Relaxed crystal structures

Co3PtN (P63/mmc), relaxed in r2SCAN:
{"group": "P6_3/mmc", "cell": {"a": 5.267, "c": 4.561}, "sites": [["Co", "6h", 0.175, 0.35, 0.25], ["Pt", "2d", "1/3", "2/3", 0.75], ["N", "2a", 0, 0, 0]]}

Co3PtN (P3m1), relaxed in r2SCAN:
{"group": "P3m1", "cell": {"a": 2.699, "c": 8.608}, "sites": [["Pt", "1a", 0, 0, 0], ["Co", "1b", "1/3", "2/3", 0.2595], ["N", "1c", "2/3", "1/3", 0.3716], ["Co", "1a", 0, 0, 0.5357], ["Co", "1b", "1/3", "2/3", 0.7528]]}
